Relaxed structures: amorphous Al72Sr17Ca11 oxynitride with 12% N

A learned potential made each cell by melting and quenching, and DFT then relaxed it at 0 K.

A cell of the glass, with its volume free (Al31Ca5N7O48Sr7), relaxed in r2SCAN+rVV10:
98
Lattice="10.864 0 0 0 10.864 0 0 0 10.864" pbc="T T T"
Sr 10.127 0.069 0.123
O 4.023 5.441 0.071
Al 5.712 8.212 0.221
Al 3.044 9.944 0.15
N 1.09 9.21 0.261
Al 8.409 2.577 0.491
O 4.477 0.209 0.643
Al 3.195 6.826 0.62
O 1.424 6.439 0.718
N 8.918 4.392 0.914
Al 4.541 4.141 1.122
O 8.62 9.25 1.105
Al 7.321 5.478 1.242
Sr 2.462 1.804 1.526
O 6.196 4.235 1.472
Sr 6.764 10.857 1.794
O 8.86 1.496 1.897
O 5.656 8.625 1.988
Al 1.157 9.565 2.041
O 2.854 10.018 2.131
O 0.449 0.26 2.319
Al 10.07 4.315 2.44
O 3.539 3.847 2.52
Al 1.352 6.674 2.49
N 3.208 6.995 2.526
Al 3.959 8.713 2.506
O 0.531 3.184 2.584
Ca 9.32 7.942 2.695
O 7.564 6.286 2.827
O 10.709 5.891 2.949
Al 9.868 0.73 3.141
O 0.714 8.269 3.13
O 5.308 1.94 3.441
O 9.169 10.128 3.874
Al 4.027 3.032 3.972
O 9.007 4.011 3.961
Ca 6.414 8.06 4.04
O 2.592 1.883 4.13
Al 1.004 2.665 4.197
Al 8.067 5.474 4.306
Al 3.618 6.999 4.348
O 4.003 8.77 4.314
O 6.504 10.287 4.334
O 10.387 1.693 4.584
Al 6.082 1.104 4.691
O 8.71 7.064 4.972
O 7.777 1.467 5.064
O 5.159 6.591 5.094
Ca 3.253 10.757 5.092
Al 9.044 2.697 5.19
O 2.268 6.301 5.192
Al 8.079 10.523 5.152
Ca 0.202 7.389 5.274
O 1.104 3.67 5.596
N 4.229 3.991 5.688
O 4.991 1.081 6.023
Al 2.444 4.713 6
N 7.407 5.046 6.031
Al 5.543 5.327 6.22
Al 8.645 6.358 6.627
O 10.327 8.947 6.665
O 7.746 10.033 6.8
Al 4.676 2.571 6.859
O 10.311 5.99 6.945
O 9.026 2.872 6.95
O 3.057 10.305 7.302
Al 7.68 3.889 7.465
Al 8.885 8.963 7.606
O 6.144 3.084 7.733
O 2.13 5.01 7.701
O 3.206 2.375 7.847
O 7.887 7.439 7.836
O 5.485 5.938 7.956
Sr 5.214 9.141 8.018
Sr 0.39 2.853 8.053
Al 0.681 5.86 8.2
Sr 1.031 9.561 8.369
Al 3.374 0.744 8.46
Sr 7.576 0.951 8.6
O 5.08 0.671 8.899
O 8.096 4.943 8.877
O 1.104 7.35 8.926
Ca 3.904 4.438 9.017
Al 6.902 6.291 8.977
O 9.241 9.474 9.23
O 0.015 4.748 9.376
O 2.342 0.385 9.847
O 9.383 2.082 9.912
O 6.684 9.259 9.997
Al 9.435 5.217 10.198
Al 5.17 1.447 10.515
O 9.67 7.024 10.532
Al 8.298 8.393 10.462
Al 0.532 7.569 10.567
N 6.975 6.809 10.749
N 3.917 8.327 10.685
O 4.175 2.864 10.767
O 6.876 1.744 10.852

A cell of the glass, with its volume free (Al33Ca5N7O52Sr8), relaxed in r2SCAN+rVV10:
105
Lattice="11.1916 0 0 0 11.1916 0 0 0 11.1916" pbc="T T T"
O 10.885 7.217 0.038
Al 9.3 6.578 0.209
O 9.445 10.611 0.221
Al 2.724 10.165 0.332
Al 3.869 4.24 0.448
O 3.888 5.939 0.414
O 2.23 3.725 0.846
Al 5.52 8.802 1.029
O 6.508 10.289 0.966
O 1.224 10.5 1.197
Ca 6.9 5.292 1.438
Ca 10.713 8.974 1.429
N 3.736 9.099 1.396
Al 8.13 10.691 1.387
Sr 5.318 1.158 1.529
N 10.984 1.838 1.49
Al 9.102 2.44 1.492
Sr 1.722 6.24 1.507
O 5.096 3.692 1.617
O 8.825 6.748 1.916
Al 1.196 3.059 2.083
O 6.379 7.707 2.109
Al 0.894 0.585 2.331
O 8.141 1.061 2.263
O 8.425 3.731 2.456
O 8.702 9.583 2.649
O 2.235 1.683 2.74
Al 7.939 7.974 2.819
O 0.215 7.485 2.894
O 0.767 4.269 3.231
Al 3.554 9.427 3.166
Al 4.622 4.116 3.279
O 3.457 5.48 3.273
O 4.301 11.048 3.472
Sr 9.901 5.379 3.643
O 5.966 5.258 3.845
O 0.354 0.078 3.887
Ca 9.425 0.207 4.117
Al 3.413 1.307 4.062
Al 4.669 6.492 4.107
O 4.67 8.291 4.073
Ca 7.234 3.023 4.296
N 4.497 2.719 4.376
Al 0.712 8.026 4.424
N 2.22 9.074 4.524
O 8.072 7.816 4.578
Sr 6.113 10.142 5.012
Ca 2.07 4.875 5.057
O 10.797 9.219 5.201
Al 1.141 10.472 5.268
O 2.586 0.588 5.451
O 0.575 6.619 5.465
O 8.472 4.364 5.613
Al 3.563 8.29 5.597
Al 9.193 8.656 5.683
O 6.83 1.191 5.765
N 3.958 6.511 5.827
O 9.484 1.79 5.994
O 8.449 10.215 6.048
Sr 7.049 6.152 6.33
Al 8.249 0.696 6.672
Al 9.494 3.443 6.691
N 4.269 9.512 6.738
Sr 5.011 2.416 6.89
O 10.912 4.57 6.862
Al 10.783 6.436 6.886
O 9.347 7.395 6.903
Al 3.091 10.916 6.926
O 1.346 10.473 7.13
O 2.507 4.637 7.541
Al 3.901 5.774 7.485
O 5.345 4.751 7.707
O 3.567 0.904 8.159
Al 0.917 4.727 8.223
O 6.601 7.768 8.193
Al 5.054 8.686 8.216
O 8.287 0.566 8.385
O 8.998 3.36 8.403
O 0.467 6.44 8.434
O 4.006 7.146 8.654
Al 0.942 10.396 8.877
O 6.405 2.546 9.081
O 11.071 9.063 9.145
Sr 8.598 9.454 9.056
O 5.433 10.1 9.187
Al 8.035 2.041 9.255
Al 5.681 4.106 9.341
O 0.354 3.79 9.542
Al 4.095 11.088 9.512
O 0.312 0.624 9.699
O 2.532 10.107 9.683
Al 6.687 7.04 9.831
Al 0.584 7.605 9.777
Sr 2.168 2.261 9.956
Al 9.844 3.709 9.986
O 4.164 3.617 10.058
O 6.487 5.357 10.236
Al 3.77 7.206 10.45
O 8.194 7.573 10.501
O 2.108 7.645 10.578
O 5.396 7.921 10.68
N 9.057 2.188 10.799
Al 10.39 0.886 11.018
O 9.284 4.924 11.038
O 3.703 0.518 11.125

A cell of the glass, with its volume free (Al33Ca5N7O52Sr8), relaxed in r2SCAN+rVV10:
105
Lattice="10.9981 0 0 0 10.9981 0 0 0 10.9981" pbc="T T T"
O 8.856 9.969 0.113
Al 5.646 9.184 0.186
Al 2.273 1.245 0.27
O 3.676 6 0.339
O 5.942 3.462 0.444
Al 10.331 9.143 0.37
O 10.341 4.438 0.5
O 2.572 10.444 0.479
O 3.86 1.751 0.794
O 6.282 10.75 0.755
Sr 8.164 3.133 1.145
N 0.82 1.883 1.229
N 9.956 7.486 1.17
Al 8.051 7.715 1.33
Ca 1.991 4.423 1.379
Al 7.895 10.567 1.424
O 4.553 8.639 1.495
Al 3.502 7.197 1.642
O 0.149 10.054 1.631
Al 4.948 2.882 1.735
O 7.56 6.057 1.734
O 1.779 7.825 1.799
Al 1.83 9.559 1.772
Al 10.75 0.715 2.132
O 8.93 0.844 2.227
Ca 4.432 10.982 2.151
O 7.698 9.084 2.468
O 5.968 1.718 2.619
Al 0.211 7.275 2.586
O 3.574 3.555 2.7
O 2.45 10.201 3.237
O 6.018 4.281 3.343
Al 7.41 5.306 3.311
N 0.818 5.67 3.334
N 3.803 6.481 3.289
O 8.909 4.342 3.592
Al 4.398 4.783 3.678
O 0.032 0.633 3.923
Sr 5.518 8.256 3.903
O 10.72 8.264 3.967
Al 6.002 1.326 4.289
Al 10.416 5.027 4.311
O 5.277 10.692 4.286
Ca 9.336 2.218 4.45
Al 2.344 6.087 4.354
O 7.132 6.5 4.546
Sr 8.907 9.797 4.516
Al 1.347 10.609 4.523
Ca 2.305 2.7 4.918
O 7.504 1.119 5.19
O 4.618 2.033 5.168
O 0.012 3.625 5.233
O 3.317 4.744 5.17
O 9.881 6.349 5.463
O 2.444 0.497 5.579
O 1.864 7.107 5.739
Al 0.123 7.699 5.659
Al 4.138 10.952 5.655
O 0.938 9.413 5.793
Al 8.147 6.756 5.901
O 4.022 9.115 5.935
Al 2.44 8.656 6.425
O 7.791 8.345 6.495
O 9.511 10.758 6.603
Al 8.218 0.903 6.844
Al 5.038 2.219 6.87
O 6.138 3.6 6.86
Al 10.744 3.32 6.96
N 9.052 2.62 7.139
O 4.935 0.466 7.17
Ca 4.32 5.114 7.228
O 8.221 5.588 7.242
O 1.176 2.372 7.331
Al 7.707 3.909 7.52
O 10.801 7.567 7.598
Sr 0.581 0.022 7.681
Sr 5.684 9.079 7.729
O 3.882 2.915 8.013
O 10.87 4.767 7.969
Al 9.751 6.138 8.101
O 2.196 9.172 8.091
N 7.543 0.613 8.512
O 2.584 5.846 8.478
Al 2.342 2.408 8.664
O 5.031 6.765 8.749
Sr 8.761 9.34 8.713
Al 8.552 2.056 9.01
Al 1.233 4.975 9.122
Al 1.05 7.936 9.081
O 7.639 3.57 9.26
O 2.446 0.763 9.437
O 8.98 6.418 9.648
Al 3.558 6.697 9.709
O 0.074 9.235 9.782
Al 2.945 9.848 9.768
O 4.714 9.804 9.801
Sr 5.492 1.359 9.861
N 1.601 3.429 9.998
O 0.582 6.386 9.98
O 2.582 8.105 10.135
O 9.737 1.988 10.238
Sr 6.531 5.596 10.369
Al 0.051 2.902 10.89
O 6.921 8.03 10.945
Al 10.114 6.099 10.958

A cell of the glass, with its volume free (Al33Ca5N7O52Sr8), relaxed in r2SCAN+rVV10:
105
Lattice="11.1462 0 0 0 11.1462 0 0 0 11.1462" pbc="T T T"
Sr 6.766 9.835 0.045
O 4.585 1.17 0.139
Al 7.823 1.837 0.704
O 1.927 2.515 0.839
O 4.724 3.627 0.832
O 6.935 7.54 0.772
O 3.807 7.018 0.861
Al 4.565 5.438 0.98
Al 0.196 2.808 1.211
Al 1.462 5.645 1.335
O 11.021 9.144 1.31
O 0.121 4.532 1.497
Al 4.965 0.779 1.819
O 6.646 1.279 1.829
Al 3.305 3.065 1.775
O 8.779 2.685 1.889
O 2.94 4.838 1.934
O 5.116 10.191 1.892
Sr 9.631 10.795 2.048
O 5.725 5.668 2.296
O 1.048 6.857 2.533
Al 6.718 7.112 2.475
O 11.059 1.865 2.68
Al 0.638 8.573 2.767
O 7.79 9.432 2.815
Sr 6.576 3.566 2.899
N 3.987 1.873 3.066
O 2.167 9.289 3.29
Al 6.105 9.778 3.257
O 8.205 6.783 3.418
Al 9.498 2.226 3.463
Sr 3.405 7.022 3.516
Sr 10.314 5.51 3.572
O 5.721 8.064 3.694
Al 8.685 8.409 3.999
Ca 1.648 1.594 4.051
N 10.462 8.9 4.063
O 8.907 3.609 4.368
N 6.034 0.033 4.496
N 9.287 0.703 4.524
Al 4.543 1.213 4.735
Al 2.396 9.78 4.934
O 3.266 5.02 5.103
Al 10.477 10.483 5.107
O 6.387 4.533 5.165
Al 7.607 0.594 5.317
O 0.933 3.033 5.503
N 1.051 10.995 5.502
O 8.032 8.453 5.642
N 3.704 10.995 5.735
Al 7.853 3.716 5.795
Ca 6.446 6.937 5.777
O 2.457 8.225 5.819
Al 4.727 4.396 5.883
O 0.293 5.593 5.92
O 4.442 2.585 6.03
Al 1.775 4.503 5.999
Al 5.423 10.24 6.049
O 7.416 2.095 6.214
Ca 0.078 8.04 6.32
Ca 10.355 1.901 6.579
O 9.929 10.071 6.724
O 5.29 8.666 6.776
O 7.122 10.68 6.758
Al 2.222 0.05 6.945
O 8.957 4.233 7.061
Al 8.374 9.418 7.106
Al 10.253 5.399 7.221
O 5.207 5.368 7.262
O 9.564 6.975 7.51
Al 3.58 2.626 7.622
O 2.59 4.086 7.552
Al 2.635 8.156 7.621
O 2.353 1.427 8.04
O 1.247 7.194 8.034
O 2.374 9.839 8.005
Sr 6.94 1.147 8.508
Al 5.265 8.671 8.544
O 9.406 1.661 8.58
O 10.95 4.971 8.827
Al 4.968 6.104 8.784
O 8.288 9.051 8.826
N 3.803 7.519 8.936
O 4.706 2.66 8.958
O 6.358 7.313 8.981
Al 9.058 7.503 9.112
O 5.382 10.228 9.269
Al 0.52 6.501 9.411
Ca 9.017 3.863 9.546
Sr 1.5 3.384 9.631
Al 10.022 0.912 10.032
O 8.436 6.052 9.98
O 10.591 7.784 10.011
Sr 2.969 10.971 10.065
O 0.061 10.825 10.207
O 5.421 5.455 10.419
O 7.055 2.749 10.544
Al 6.866 6.534 10.515
Al 5.257 2.661 10.613
Al 2.953 7.475 10.59
O 1.677 6.049 10.703
O 1.992 8.876 10.738
O 10.592 2.44 10.801
Al 0.291 9.191 10.774
O 8.587 0.465 11.045

A cell of the glass, with its volume free (Al33Ca5N7O51Sr7), relaxed in r2SCAN+rVV10:
103
Lattice="10.9016 0 0 0 10.9016 0 0 0 10.9016" pbc="T T T"
O 6.435 0.787 0.132
Al 2.635 4.406 0.295
O 10.892 2.225 0.427
Ca 8.31 2.192 0.48
O 7.589 8.16 0.525
N 4.719 9.24 0.534
Sr 0.493 10.574 0.655
O 3.396 0.845 0.787
Al 5.073 0.069 0.943
Al 5.982 8.146 1.294
O 5.08 6.628 1.35
Sr 8.389 5.751 1.508
O 0.598 8.041 1.55
Al 0.819 2.608 1.936
O 2.308 3.728 1.887
Ca 2.985 8.02 1.923
Ca 8.254 9.823 2.013
O 9.303 0.804 2.1
O 1.442 1.067 2.594
N 7.76 3.184 2.635
O 4.983 0.214 2.711
Al 3.197 0.625 2.678
O 10.651 5.614 2.791
Al 10.721 7.34 2.986
O 9.076 7.873 3.05
O 6.337 8.465 2.994
Al 9.132 2.168 3.249
O 2.652 9.902 3.348
O 4.874 4.438 3.413
N 10.838 2.858 3.536
Al 3.244 3.753 3.467
Al 6.772 4.183 3.713
O 6.959 5.973 3.663
O 3.911 7.314 3.781
O 3.44 2.017 3.886
Al 5.203 6.174 3.905
Al 0.228 4.582 4.117
Al 7.684 8.037 4.131
Al 0.704 1.331 4.336
O 7.9 9.935 4.28
Sr 6.448 1.187 4.394
O 2.037 4.586 4.432
O 0.782 7.802 4.367
Ca 4.678 9.332 4.478
Al 1.444 9.407 4.581
O 0.051 10.548 4.566
O 8.929 1.475 4.898
Al 9.224 10.649 5.196
O 6.7 3.499 5.368
Sr 2.667 6.612 5.634
Al 3.389 1.681 5.677
O 10.535 4.904 5.737
O 5.073 5.847 5.722
O 4.523 0.384 5.947
O 7.779 7.706 5.852
N 1.583 1.461 6.029
O 2.49 9.125 5.967
O 3.939 3.209 6.27
Al 5.362 4.192 6.265
O 5.663 8.922 6.627
Sr 8.886 3.009 6.856
Sr 1.511 3.888 6.86
Sr 9.804 6.986 6.862
N 8.917 10.194 6.892
Al 7.423 9.192 7.083
Al 4.912 10.326 7.394
Al 1.039 0.733 7.612
Ca 6.294 6.701 7.6
Al 2.064 8.981 7.662
O 0.611 9.933 7.842
O 1.782 7.26 7.898
O 5.827 4.374 7.991
O 8.535 5.139 8.09
O 3.159 4.903 8.195
O 6.37 10.801 8.217
O 10.383 1.364 8.373
O 3.566 9.671 8.426
Al 9.807 10.486 8.397
O 7.787 8.135 8.475
Al 4.359 3.738 8.834
O 0.049 3.988 8.834
Al 2.693 6.317 9.049
N 4.517 1.946 9.064
O 7.429 2.537 9.095
Al 7.372 4.33 9.23
O 1.692 0.979 9.255
Al 6.204 1.279 9.302
Al 9.767 5.155 9.451
O 4.233 7.117 9.511
Al 0.492 2.482 9.663
O 6.689 5.752 10.022
N 10.057 6.9 10.006
Al 8.656 8.192 9.987
Al 3.751 8.813 9.992
O 9.52 9.819 10.009
Al 3.12 1.594 10.087
O 2.152 3.105 10.192
O 2.014 8.585 10.366
O 8.74 4.254 10.55
O 4.279 4.495 10.563
O 1.924 5.958 10.681
Al 5.148 6.004 10.654
Al 0.723 7.372 10.804

A cell of the glass, with its volume free (Al31Ca5N7O49Sr8), relaxed in r2SCAN+rVV10:
100
Lattice="10.7972 0 0 0 10.7972 0 0 0 10.7972" pbc="T T T"
Al 0.122 6.611 0.043
O 5.408 2.977 0.236
Ca 3.453 10.345 0.184
N 7.661 9.236 0.392
Al 8.022 7.474 0.589
Al 5.961 1.429 0.708
Ca 5.606 5.024 0.721
O 2.186 1.301 0.78
O 4.498 8.285 0.816
O 9.699 7.329 1.048
Al 2.872 7.551 1.111
O 0.518 5.224 1.183
Ca 0.012 0.398 1.257
Al 2.198 4.574 1.331
Al 9.857 4.207 1.499
O 4.58 0.709 1.729
N 3.377 5.888 1.768
O 7.225 1.042 1.862
O 10.392 2.587 1.998
O 6.844 6.892 1.956
Al 7.707 10.13 1.983
O 2.137 8.937 2.131
Al 3.122 1.761 2.286
Al 5.457 8.025 2.282
O 2.288 3.303 2.537
O 8.789 4.884 2.683
O 9.293 10.028 2.827
O 6.216 9.51 2.872
O 6.1 4.355 2.995
O 1.786 0.915 3.193
Al 7.312 5.636 3.169
Sr 10.717 7.607 3.226
Al 5.31 0.285 3.371
Al 0.738 2.485 3.404
Al 3.53 6.051 3.573
Al 2.128 10.007 3.558
Sr 8.269 2.512 3.729
O 4.365 1.961 3.79
O 4.669 7.418 3.758
Al 5.142 3.521 4.201
O 0.445 3.932 4.342
O 1.992 6.528 4.311
O 3.783 10.325 4.283
O 10.33 1.382 4.449
Al 9.978 10.447 4.421
O 6.603 0.589 4.527
O 7.46 6.363 4.748
N 0.784 9.525 4.721
O 3.999 4.761 4.791
Al 0.871 5.419 5.103
Sr 6.663 8.722 5.291
O 10.267 6.443 5.412
Al 3.555 0.961 5.526
O 6.074 3.156 5.629
O 8.724 3.95 5.741
O 8.907 9.743 5.683
O 2.621 2.419 5.817
Al 8.743 5.673 5.757
Sr 3.337 8.121 5.902
Al 6.361 1.416 6.051
Al 3.163 4.008 6.242
Sr 0.191 2.646 6.479
Al 0.969 9.857 6.492
O 1.639 4.858 6.558
O 2.466 10.708 6.675
N 4.9 0.729 6.813
Ca 5.932 5.44 6.849
N 7.911 1.515 6.979
O 5.323 7.585 6.975
Al 8.698 10.754 7.122
Al 8.098 3.264 7.247
O 10.544 0.025 7.433
O 8.228 6.099 7.393
O 1.272 8.417 7.538
O 4.07 4.354 7.684
Sr 9.677 7.854 7.738
Al 3.685 0.119 7.976
O 9.517 3.629 8.271
O 7.044 4.089 8.428
O 8.018 9.672 8.351
Ca 5.334 2.592 8.758
Sr 2.034 5.396 8.784
O 3.542 9.37 8.876
Al 0.03 0.458 9.137
Al 8.505 5.204 9.107
O 3.386 1.324 9.196
Sr 5.881 8.401 9.166
Al 1.88 8.722 9.186
O 0.671 2.152 9.279
O 10.181 6.111 9.334
Al 9.68 2.679 9.746
O 1.056 10.108 9.903
Al 7.85 10.578 9.938
O 6.205 0.526 10
N 9.323 0.899 10.054
Al 2.245 2.241 10.123
O 7.425 6.363 10.126
N 1.782 7.374 10.414
O 2.512 3.901 10.528
O 9.068 3.998 10.732
